Relaxed surfaces of WZr3N6 (Ia-3)

Miller indices refer to the conventional cell with roughly a = 10.0 Å. A slab's termination, or an adsorbate's site, needn't be the most stable one. Unless it was free, the lattice is the bulk crystal's, which may come from another functional.

A (332) slab (120 N, 20 W and 60 Zr atoms), relaxed in r2SCAN with the first 83 atoms held:
200
Lattice="14.1341 0 0 0 16.5737 0 0 0 26.7088" pbc="T T F"
Zr 5.3 4.149 11.214
Zr 12.367 4.149 11.214
N 5.394 16.55 11.243
Zr 7.366 0.881 11.296
Zr 2.066 3.639 11.305
N 0.316 4.923 11.29
N 14.095 12.855 11.308
N 9.056 16.01 11.339
N 12.106 15.977 11.28
N 5.522 7.794 11.372
N 8.573 7.861 11.36
N 10.917 13.38 11.371
N 3.573 12.774 11.478
W 3.534 0.753 11.567
W 10.601 0.753 11.567
N 3.494 5.306 11.656
Zr 13.835 0.626 11.837
N 12.145 2.07 11.795
N 10.285 4.7 11.763
N 7.106 5.226 11.826
N 12.628 10.22 11.773
N 1.545 10.287 11.762
N 6.751 13.157 11.843
Zr 5.001 14.441 11.829
N 1.673 1.531 11.89
N 9.095 2.103 11.854
Zr 1.767 13.931 11.919
Zr 8.834 13.931 11.919
N 5.206 10.556 12.238
N 13.779 7.287 12.448
Zr 10.9 11.428 12.362
Zr 12.666 14.186 12.37
N 3.178 15.503 12.415
W 0 11.3 12.632
W 7.067 11.3 12.632
N 10.956 7.097 12.849
N 0.355 15.314 12.816
Zr 1.468 8.414 12.894
Zr 3.234 11.173 12.903
N 8.928 12.044 13.026
Zr 5.3 8.669 13.345
Zr 12.367 8.669 13.345
N 7.028 0.801 13.438
N 5.039 3.924 13.411
N 12.461 4.496 13.374
Zr 0.299 5.401 13.427
Zr 9.133 8.159 13.435
N 7.383 9.443 13.421
N 3.85 1.326 13.501
N 1.989 3.957 13.469
N 12.589 12.314 13.503
N 1.506 12.381 13.491
N 10.64 0.721 13.608
W 3.534 5.273 13.697
W 10.601 5.273 13.697
N 10.561 9.826 13.786
N 5.078 6.59 13.925
N 3.217 9.22 13.894
N 5.561 14.74 13.904
N 8.612 14.807 13.892
N 13.818 1.104 13.974
Zr 1.767 1.877 14.05
Zr 8.834 1.877 14.05
Zr 12.068 2.388 13.96
Zr 6.768 5.146 13.968
N 8.74 6.051 14.021
N 2.028 6.623 13.984
N 0.039 9.746 13.956
N 12.273 15.076 14.369
Zr 5.599 2.133 14.501
N 10.245 3.45 14.545
Zr 3.833 15.948 14.492
N 6.712 11.807 14.579
W 0 15.82 14.763
W 7.067 15.82 14.763
N 7.422 3.26 14.947
N 3.889 11.617 14.98
Zr 8.535 12.934 15.025
Zr 10.301 15.693 15.033
N 1.861 16.565 15.157
N 5.394 9.016 15.505
Zr 5.3 13.19 15.476
Zr 12.367 13.19 15.476
N 12.539 1.035 7.541
N 1.482 1.14 7.536
N 8.667 2.527 7.847
N 5.237 1.67 7.926
Zr 11.086 2.222 8.194
N 13.9 14.676 8.318
W 7.062 2.004 8.512
W 0.064 2.044 8.582
Zr 3.192 2.007 8.585
N 10.859 14.509 8.614
Zr 1.381 15.884 8.63
Zr 12.36 15.993 8.919
N 12.414 11.991 9.039
N 7.346 0.211 9.104
N 2.022 11.544 9.098
N 12.617 3.163 9.175
N 7.053 8.368 9.168
N 4.977 11.566 9.174
Zr 0.309 12.891 9.226
Zr 5.224 16.189 9.179
N 1.45 3.138 9.27
Zr 9.175 15.614 9.266
N 3.717 8.84 9.4
N 10.562 0.773 9.539
N 10.66 8.467 9.512
N 3.225 0.202 9.571
N 8.62 5.786 9.625
N 13.882 8.536 9.597
W 3.491 12.618 9.613
W 10.816 12.81 9.585
N 5.086 14.196 9.583
N 0.062 0.554 9.723
N 5.527 5.703 9.653
Zr 12.126 9.847 9.741
N 8.614 13.608 9.714
N 2.073 14.153 9.73
Zr 1.769 9.368 9.849
Zr 6.749 12.661 9.826
Zr 8.796 9.329 9.963
Zr 5.501 9.638 10.142
N 6.855 2.724 10.245
N 12.336 6.118 10.229
W 7.045 6.761 10.178
N 10.195 11.07 10.236
Zr 3.929 6.984 10.354
N 3.929 2.521 10.74
Zr 10.338 6.73 10.69
W 13.98 6.869 10.656
N 7.391 10.836 10.699
Zr 8.521 4.103 10.821
N 1.864 7.517 10.944
N 14.076 5.318 15.533
Zr 2.111 12.539 15.542
N 8.555 0.347 15.633
N 10.874 5.821 15.612
N 12.036 8.448 15.587
Zr 7.379 9.937 15.611
N 0.311 13.877 15.59
N 5.511 0.252 15.652
N 3.582 5.229 15.69
N 9.01 8.426 15.716
N 3.469 14.383 15.888
N 12.55 2.638 16.017
N 1.595 2.682 16.006
Zr 4.962 6.843 15.962
N 10.258 13.717 16.008
Zr 8.833 6.345 16.086
W 3.627 9.62 16.059
W 10.632 9.678 16.056
N 9.066 11.206 16.136
N 12.066 11.16 16.142
N 7.131 14.316 16.109
N 6.691 5.678 16.17
Zr 1.691 6.389 16.238
N 1.684 10.573 16.232
Zr 13.865 9.615 16.254
N 5.22 3.024 16.447
Zr 12.739 6.503 16.521
N 3.163 7.925 16.539
Zr 10.855 3.816 16.739
N 13.81 16.263 16.653
W 7.209 3.61 16.775
N 0.239 7.756 16.895
Zr 3.134 3.539 17.017
N 10.96 16.114 17.026
Zr 1.54 0.895 17.249
W 14.128 3.785 17.189
N 8.815 4.484 17.223
Zr 12.371 1.194 17.424
Zr 5.274 1.12 17.575
N 5.076 12.962 17.559
Zr 0.322 14.384 17.562
Zr 9.137 0.653 17.657
N 1.523 4.772 17.735
N 12.592 4.771 17.747
N 7.029 10.098 17.691
N 12.496 13.654 17.725
N 7.316 2.003 17.788
W 10.413 14.254 17.806
W 3.534 14.488 17.753
N 10.554 2.102 17.946
N 10.549 9.82 17.916
N 3.822 10.266 17.864
N 2.061 12.951 17.852
N 3.361 1.7 17.997
N 0.006 2.158 18.186
Zr 1.815 10.964 18.216
Zr 8.806 11.159 18.209
Zr 12.085 11.483 18.162
Zr 6.793 14.223 18.221
N 2.086 15.567 18.17
N 13.915 10.566 18.28
N 5.033 15.542 18.33
N 8.833 15.178 18.394
Zr 5.671 11.244 18.537
N 10.264 12.647 18.746
N 7.267 12.446 19.136
